Relaxed crystal structures

PdPtIn (C2/m), relaxed in r2SCAN:
{"group": "C2/m", "cell": {"a": 8.751, "b": 4.134, "c": 5.671, "beta": 103.91}, "sites": [["Pd", "4i", 0.3283, 0, 0.1844], ["Pt", "2a", 0, 0, 0], ["Pt", "2c", 0, 0, 0.5], ["In", "4i", 0.3458, 0, 0.6973]]}

PdPtCu (P3m1), relaxed in r2SCAN:
{"group": "P3m1", "cell": {"a": 2.722, "c": 6.564}, "sites": [["Cu", "1a", 0, 0, 0], ["Pt", "1b", "1/3", "2/3", 0.3218], ["Pd", "1c", "2/3", "1/3", 0.6829]]}

PdPtAg (Imm2), relaxed in r2SCAN:
{"group": "Imm2", "cell": {"a": 2.754, "b": 4.068, "c": 8.424}, "sites": [["Ag", "2a", 0, 0, 0], ["Pd", "2a", 0, 0, 0.331], ["Pt", "2a", 0, 0, 0.6688]]}

PtAg (Fd-3m), relaxed in r2SCAN:
{"group": "Fd-3m", "origin": 2, "cell": {"a": 7.999}, "sites": [["Pt", "16c", 0, 0, 0], ["Ag", "16d", 0.5, 0.5, 0.5]]}

PdAgAu (Imm2), relaxed in r2SCAN:
{"group": "Imm2", "cell": {"a": 2.859, "b": 4.038, "c": 8.56}, "sites": [["Ag", "2a", 0, 0, 0], ["Pd", "2a", 0, 0, 0.3341], ["Au", "2a", 0, 0, 0.6697]]}

PdPtCu (P-3m1), relaxed in r2SCAN:
{"group": "P-3m1", "cell": {"a": 2.727, "c": 13.08}, "sites": [["Pt", "1a", 0, 0, 0], ["Cu", "2d", "1/3", "2/3", 0.1623], ["Pd", "2d", "2/3", "1/3", 0.321], ["Pt", "1b", 0, 0, 0.5]]}

PdPtCu (I4mm), relaxed in r2SCAN:
{"group": "I4mm", "cell": {"a": 2.74, "c": 11.138}, "sites": [["Pd", "2a", 0, 0, 0], ["Pt", "2a", 0, 0, 0.3184], ["Cu", "2a", 0, 0, 0.6592]]}

PdPtCu (P2/m), relaxed in r2SCAN:
{"group": "P2/m", "cell": {"a": 5.377, "b": 2.722, "c": 11.851, "beta": 103.81}, "sites": [["Cu", "1a", 0, 0, 0], ["Pt", "1d", 0.5, 0, 0], ["Pt", "2n", 0.3177, 0.5, 0.1602], ["Cu", "2n", 0.8296, 0.5, 0.1633], ["Pd", "2m", 0.1615, 0, 0.3304], ["Pd", "2m", 0.6614, 0, 0.3313], ["Cu", "1h", 0.5, 0.5, 0.5], ["Pt", "1f", 0, 0.5, 0.5]]}

PdPtCu (C2/m), relaxed in r2SCAN:
{"group": "C2/m", "cell": {"a": 4.7, "b": 8.144, "c": 4.667, "beta": 109.43}, "sites": [["Pd", "2a", 0, 0, 0], ["Pt", "4g", 0, 0.3318, 0], ["Pd", "2d", 0, 0.5, 0.5], ["Cu", "4h", 0, 0.1685, 0.5]]}
